Relaxed surfaces of Ca3Mg6Si3GeSn (P63)

Miller indices refer to the conventional cell with roughly a = 7.4 Å, c = 13.2 Å. A slab's termination, or an adsorbate's site, needn't be the most stable one. Unless it was free, the lattice is the bulk crystal's, which may come from another functional.

A (20-23) slab (24 Ca, 8 Ge, 48 Mg, 24 Si and 8 Sn atoms), relaxed in r2SCAN with the first 50 atoms held:
112
Lattice="7.4247 0 0 3.7123 32.765 0 0 0 25.4381" pbc="T T F"
Mg 9.261 25.517 10.818
Si 3.712 0.548 10.982
Ca 5.904 14.295 11.021
Si 7.425 11.639 11.105
Ca 8.963 22.177 11.445
Sn 3.712 8.547 11.504
Mg 4.726 11.259 11.485
Ge 7.425 19.446 11.488
Si 3.712 30.376 11.494
Ca 6.772 30.354 11.465
Mg 1.066 0.353 11.629
Mg 8.195 16.755 11.601
Mg 4.602 27.593 11.551
Mg 6.411 2.746 11.927
Ca 4.365 5.452 11.915
Si 7.425 5.487 11.927
Mg 6.654 8.329 11.924
Ca 2.174 13.629 11.935
Sn 3.712 16.422 11.937
Mg 2.822 19.177 11.86
Mg 6.358 24.731 11.897
Ge 7.425 27.321 11.921
Si 3.712 24.175 12.281
Si 3.712 2.502 12.405
Ca 5.233 21.511 12.36
Mg 1.809 10.352 12.731
Mg 9.3 32.332 12.707
Mg 5.616 18.143 13.279
Mg 1.837 7.242 13.417
Si 7.425 15.038 13.58
Ca 9.616 28.785 13.62
Si 3.712 26.129 13.704
Ca 1.539 3.902 14.044
Ge 7.425 1.17 14.087
Mg 4.602 9.318 14.15
Si 3.712 12.101 14.093
Ca 6.772 12.079 14.064
Sn 7.425 23.036 14.103
Mg 8.438 25.749 14.083
Mg 4.779 14.842 14.228
Mg 4.483 31.245 14.2
Mg 2.822 0.902 14.459
Mg 6.358 6.456 14.495
Ge 7.425 9.046 14.52
Mg 2.699 17.236 14.525
Ca 8.078 19.942 14.514
Si 3.712 19.977 14.526
Mg 2.942 22.819 14.523
Ca 5.886 28.119 14.534
Sn 7.425 30.912 14.536
Mg 1.585 4.08 7.835
Mg 9.046 21.471 8.322
Si 7.395 30.024 8.537
Ca 6.013 32.56 8.51
Mg 5.756 11.528 8.647
Ca 5.218 7.71 8.83
Ca 3.148 15.876 8.822
Sn 3.67 26.786 8.771
Mg 8.342 18.449 8.871
Si 3.535 18.822 8.946
Mg 4.925 29.254 8.928
Ge 3.718 5.073 8.962
Mg 8.393 13.342 8.976
Sn 7.438 1.914 9.149
Si 7.571 15.85 9.096
Mg 6.506 4.74 9.26
Ca 4.361 23.817 9.286
Mg 6.606 26.577 9.278
Ca 9.511 31.901 9.344
Mg 4.499 2.527 9.42
Ge 3.644 12.848 9.36
Mg 6.392 21.001 9.356
Si 7.379 23.672 9.457
Si 7.35 9.646 9.565
Mg 2.38 10.536 9.596
Ca 1.527 7.031 9.713
Si 3.78 20.937 9.816
Mg 9.185 28.576 9.959
Mg 5.705 17.665 10.072
Mg 1.845 3.657 10.75
Ca 5.239 3.288 15.029
Si 7.469 17.013 14.956
Si 3.683 6.005 15.083
Mg 5.538 24.82 15.381
Mg 1.8 14.121 15.491
Mg 5.439 -0.001 15.941
Ca 2.095 10.58 16.169
Si 3.628 29.43 16.184
Mg 5.651 21.78 16.301
Mg 1.301 7.203 16.426
Si 3.743 8.095 16.437
Si 7.538 26.557 16.504
Mg 4.55 13.075 16.645
Ge 3.768 15.71 16.64
Ca 5.345 18.381 16.628
Mg 8.408 29.069 16.631
Mg 6.491 15.222 16.68
Mg 8.428 23.978 16.752
Ca 3.164 26.496 16.755
Si 3.553 1.728 16.921
Sn 7.439 4.777 16.915
Mg 6.36 31.97 17.007
Ca 0.565 1.644 17.127
Mg 2.802 4.22 17.127
Ca 6.048 9.812 17.1
Mg 2.466 21.188 17.09
Ge 3.695 23.551 17.064
Si 3.77 31.506 17.056
Sn 7.354 12.611 17.376
Mg 5.222 6.239 17.454
Ca 8.915 17.623 17.499
Si 7.497 20.162 17.481

A (20-23) slab (24 Ca, 8 Ge, 48 Mg, 24 Si and 8 Sn atoms), relaxed in r2SCAN with the first 50 atoms held:
112
Lattice="7.4247 0 0 3.7123 32.765 0 0 0 25.4381" pbc="T T F"
Mg 9.261 25.517 10.818
Si 3.712 0.548 10.982
Ca 5.904 14.295 11.021
Si 7.425 11.639 11.105
Ca 8.963 22.177 11.445
Sn 3.712 8.547 11.504
Mg 4.726 11.259 11.485
Ge 7.425 19.446 11.488
Si 3.712 30.376 11.494
Ca 6.772 30.354 11.465
Mg 1.066 0.353 11.629
Mg 8.195 16.755 11.601
Mg 4.602 27.593 11.551
Mg 6.411 2.746 11.927
Ca 4.365 5.452 11.915
Si 7.425 5.487 11.927
Mg 6.654 8.329 11.924
Ca 2.174 13.629 11.935
Sn 3.712 16.422 11.937
Mg 2.822 19.177 11.86
Mg 6.358 24.731 11.897
Ge 7.425 27.321 11.921
Si 3.712 24.175 12.281
Si 3.712 2.502 12.405
Ca 5.233 21.511 12.36
Mg 1.809 10.352 12.731
Mg 9.3 32.332 12.707
Mg 5.616 18.143 13.279
Mg 1.837 7.242 13.417
Si 7.425 15.038 13.58
Ca 9.616 28.785 13.62
Si 3.712 26.129 13.704
Ca 1.539 3.902 14.044
Ge 7.425 1.17 14.087
Mg 4.602 9.318 14.15
Si 3.712 12.101 14.093
Ca 6.772 12.079 14.064
Sn 7.425 23.036 14.103
Mg 8.438 25.749 14.083
Mg 4.779 14.842 14.228
Mg 4.483 31.245 14.2
Mg 2.822 0.902 14.459
Mg 6.358 6.456 14.495
Ge 7.425 9.046 14.52
Mg 2.699 17.236 14.525
Ca 8.078 19.942 14.514
Si 3.712 19.977 14.526
Mg 2.942 22.819 14.523
Ca 5.886 28.119 14.534
Sn 7.425 30.912 14.536
Mg 1.585 4.086 7.832
Mg 9.003 21.579 8.321
Si 7.397 30.034 8.542
Ca 6.011 32.564 8.51
Mg 5.757 11.531 8.641
Ca 5.21 7.723 8.828
Ca 3.156 15.868 8.826
Sn 3.675 26.779 8.77
Mg 8.378 18.471 8.87
Mg 4.926 29.253 8.932
Ge 3.718 5.075 8.963
Mg 8.393 13.334 8.975
Si 3.573 18.788 8.992
Sn 7.438 1.92 9.145
Si 7.587 15.848 9.095
Mg 6.502 4.744 9.262
Mg 6.37 20.969 9.347
Ca 4.364 23.808 9.298
Mg 6.606 26.546 9.282
Ca 9.516 31.903 9.348
Mg 4.495 2.531 9.422
Ge 3.645 12.843 9.368
Si 7.393 23.686 9.456
Si 7.348 9.647 9.563
Mg 2.382 10.531 9.594
Ca 1.524 7.035 9.716
Si 3.75 20.939 9.799
Mg 9.187 28.574 9.958
Mg 5.738 17.646 10.066
Mg 1.844 3.659 10.751
Ca 5.244 3.285 15.029
Si 7.47 17.012 14.958
Si 3.684 6.002 15.08
Mg 5.543 24.824 15.391
Mg 1.802 14.12 15.488
Mg 9.158 32.756 15.94
Ca 2.094 10.574 16.172
Si 3.624 29.429 16.177
Mg 5.638 21.773 16.28
Mg 1.301 7.199 16.428
Si 3.746 8.09 16.437
Si 7.528 26.552 16.51
Mg 4.545 13.07 16.649
Ge 3.765 15.709 16.64
Ca 5.341 18.376 16.625
Mg 8.404 29.062 16.631
Mg 6.491 15.219 16.681
Mg 8.431 23.985 16.755
Ca 3.16 26.501 16.752
Si 3.56 1.725 16.92
Sn 7.443 4.771 16.906
Mg 6.365 31.965 17.013
Ca 0.568 1.638 17.13
Mg 2.806 4.217 17.121
Ca 6.045 9.81 17.099
Mg 2.469 21.189 17.083
Ge 3.696 23.552 17.063
Si 3.776 31.5 17.064
Sn 7.353 12.608 17.37
Mg 5.229 6.236 17.453
Ca 8.916 17.62 17.5
Si 7.495 20.163 17.473

A (11-21) slab (18 Ca, 6 Ge, 36 Mg, 18 Si and 6 Sn atoms), relaxed in r2SCAN with the first 33 atoms held:
84
Lattice="12.8599 0 0 6.4299 13.7529 0 0 0 26.0095" pbc="T T F"
Mg 2.611 3.165 11.066
Mg 7.068 10.036 11.085
Mg 5.792 3.085 11.35
Mg 10.249 9.956 11.369
Si 8.573 7.538 11.492
Ca 0.501 0.542 11.788
Ca 8.062 0.537 11.805
Mg 10.887 2.866 12.13
Ca 14.993 7.328 12.111
Si 12.86 9.533 12.051
Sn 17.147 9.68 12.092
Ca 4.297 0.303 12.641
Mg 8.502 4.891 12.726
Ge 8.573 11.778 12.68
Si 12.86 11.86 12.703
Ca 11.228 7.094 12.946
Ca 5.929 7.089 12.964
Si 10.717 0.161 13.279
Mg 13.39 4.676 13.492
Mg 15.462 11.54 13.538
Mg 3.828 4.643 13.611
Mg 5.9 11.506 13.657
Si 6.43 2.156 13.838
Sn 2.143 2.302 13.879
Mg 8.402 9.252 13.879
Mg 10.788 11.292 14.422
Ge 10.717 4.4 14.467
Si 6.43 4.483 14.491
Mg 9.041 2.163 14.64
Mg 13.498 9.034 14.659
Mg 12.222 2.083 14.925
Mg 16.679 8.954 14.944
Si 15.003 6.536 15.066
Mg 13.482 10.727 7.731
Mg 16.5 10.765 7.885
Si 14.995 8.559 8.191
Ca 6.899 1.325 8.297
Ca 1.709 1.578 8.283
Ca 8.441 8.681 8.442
Sn 10.728 10.642 8.373
Mg 4.449 3.839 8.723
Si 6.173 10.707 8.653
Ca 10.773 1.31 9.004
Ge 14.979 12.748 9.029
Si 6.519 13.001 9.013
Mg 14.916 5.948 9.085
Ca 4.765 8.139 9.336
Ca 12.367 8.143 9.427
Si 4.352 1.253 9.729
Mg 9.057 12.46 9.781
Mg 7.029 5.687 9.976
Si 12.905 3.199 10.111
Sn 8.547 3.279 10.137
Mg 12.28 12.388 10.055
Mg 10.214 5.542 10.199
Mg 14.832 10.266 10.407
Mg 17.305 12.19 10.64
Si 12.845 5.489 10.84
Ge 4.284 5.467 10.888
Ca 8.02 13.253 15.392
Ca 13.418 13.344 15.376
Mg 4.416 1.871 15.617
Si 6.384 8.446 15.701
Ca 8.552 6.295 15.754
Sn 10.746 8.641 15.84
Mg 2.269 4.054 16.349
Si 6.554 10.797 16.261
Ge 15.014 10.759 16.269
Ca 12.333 5.995 16.496
Ca 17.128 12.939 16.467
Ca 4.834 6.078 16.683
Mg 6.838 3.285 16.826
Si 10.684 12.909 16.782
Mg 9.105 10.674 17.021
Mg 12.361 10.728 17.057
Mg 15.031 8.24 17.265
Si 12.802 1.11 17.443
Mg 10.354 3.135 17.397
Si 12.913 3.363 17.598
Sn 8.5 1.165 17.671
Mg 4.726 9.584 17.678
Mg 2.574 1.355 17.98
Ge 4.358 3.352 17.966
Mg 5.662 0.985 18.233

A (12-33) slab (30 Ca, 10 Ge, 60 Mg, 30 Si and 10 Sn atoms), relaxed in r2SCAN with the first 66 atoms held:
140
Lattice="15.1818 0 0 -1.8155 19.5597 0 0 0 27.6422" pbc="T T F"
Mg 14.229 5.938 11.545
Si 1.338 8.579 11.509
Mg 8.42 12.476 11.6
Mg 7.971 17.218 11.616
Mg 1.761 1.562 11.748
Mg 13.689 10.618 11.737
Ge 8.854 6.458 11.822
Si 3.198 12.979 11.827
Mg 5.721 14.495 11.768
Sn 12.729 19.501 11.835
Ge 1.263 4.345 12.177
Si 10.789 10.866 12.182
Sn 5.138 17.387 12.19
Mg 14.085 2.844 12.326
Mg 8.36 9.242 12.252
Mg 6.117 6.721 12.357
Mg 0.334 13.145 12.384
Mg -0.116 17.887 12.401
Ca 11.502 0.579 12.547
Mg 5.576 11.401 12.549
Si 12.596 15.261 12.472
Si 8.929 2.238 12.573
Ca 11.077 4.417 12.67
Ca 2.414 15.806 12.696
Ca 2.848 6.74 13.435
Ca 9.695 14.91 13.408
Si 5.005 8.92 13.536
Ca 2.423 10.578 13.558
Si -0.478 15.456 13.637
Mg 7.971 4.535 13.745
Mg 12.414 12.815 13.674
Mg 6.605 19.353 13.729
Mg 5.721 1.813 13.897
Mg -0.055 8.439 13.877
Mg 11.873 17.495 13.866
Si 3.198 0.297 13.956
Sn 12.729 6.818 13.964
Ge 7.038 13.336 13.951
Sn 5.138 4.704 14.319
Ge -0.553 11.222 14.306
Si 8.973 17.743 14.311
Mg 6.544 16.119 14.381
Mg 0.334 0.463 14.513
Mg -0.116 5.205 14.53
Mg 12.269 9.721 14.455
Mg 4.301 13.599 14.486
Si 12.596 2.578 14.601
Ca 9.686 7.456 14.675
Si 7.113 9.115 14.702
Mg 3.761 18.278 14.678
Ca 2.414 3.124 14.825
Ca 9.262 11.294 14.799
Ca 9.695 2.228 15.537
Ca 1.032 13.617 15.564
Si 3.19 15.797 15.665
Ca 0.608 17.455 15.687
Mg 12.414 0.133 15.803
Si 14.704 2.774 15.766
Mg 6.605 6.671 15.858
Mg 6.156 11.413 15.874
Mg 11.873 4.813 15.995
Mg 3.905 8.69 16.026
Mg 13.311 15.316 16.006
Ge 7.038 0.653 16.08
Si 1.382 7.174 16.085
Sn 10.913 13.695 16.093
Mg 9.007 0.908 7.674
Sn 8.709 3.764 7.808
Si 5.026 18.907 7.934
Mg 2.415 18.847 8.178
Mg 7.247 17.455 8.417
Ca 6.055 2.188 8.482
Mg 2.898 4.076 8.585
Si 1.008 1.794 8.704
Ca 13.277 1.269 9.131
Ca 5.08 12.612 9.193
Ca 4.358 16.405 9.303
Si 3.242 1.532 9.371
Si 6.96 15.025 9.448
Mg -0.009 4.048 9.512
Mg 10.335 5.265 9.458
Mg -0.546 18.842 9.487
Sn -0.697 12.612 9.585
Mg 7.218 7.566 9.682
Mg 1.74 14.12 9.737
Ge 8.889 19.217 9.653
Si 4.874 6 9.856
Ge 1.352 16.958 9.95
Sn 6.982 10.415 9.985
Mg 10.122 2.395 10.071
Si 12.605 3.97 10.229
Mg 7.398 4.517 10.341
Mg 2.113 6.301 10.3
Mg 1.506 11.08 10.405
Ca 11.501 13.181 10.396
Mg 6.153 19.522 10.395
Si 9.047 14.892 10.476
Mg -0.81 15.387 10.492
Ca 11.058 17.122 10.458
Ca 4.247 8.882 10.605
Si 14.371 8.343 10.72
Ca 11.489 8.088 11.272
Ca 2.927 19.412 11.331
Si 6.82 2.116 11.489
Ca 4.277 3.665 11.525
Mg 10.568 16.651 16.403
Ge 12.859 18.056 16.364
Mg 6.614 3.419 16.457
Si 8.865 5.159 16.606
Sn 3.254 11.58 16.595
Mg 13.179 12.111 16.638
Mg 4.339 0.863 16.805
Mg 13.821 7.217 16.781
Ca 7.835 14.271 16.78
Si 10.661 9.442 16.909
Ca 0.566 9.977 16.899
Si 5.306 15.868 16.857
Ca 7.266 18.226 16.912
Mg 4.082 5.241 16.973
Si 12.909 9.635 17.366
Ca 7.862 9.048 17.629
Mg 3.6 17.746 17.648
Ca 0.83 0.821 17.718
Mg 12.94 2.645 17.801
Si 2.959 2.913 17.893
Ca 0.538 4.713 17.922
Mg 10.758 6.919 17.909
Mg 4.985 13.436 17.927
Mg 9.799 11.752 18.019
Ge 5.266 7.591 18.168
Sn 10.745 0.953 18.421
Si 7.163 11.873 18.357
Mg 10.395 3.887 18.535
Ge 12.781 5.3 18.513
Mg 5.012 10.272 18.498
Mg 2.651 7.292 18.583
Si 5.207 3.174 18.789
Ca 7.556 1.338 18.873
Ca 6.96 5.426 19.07
Mg 3.387 4.739 19.885
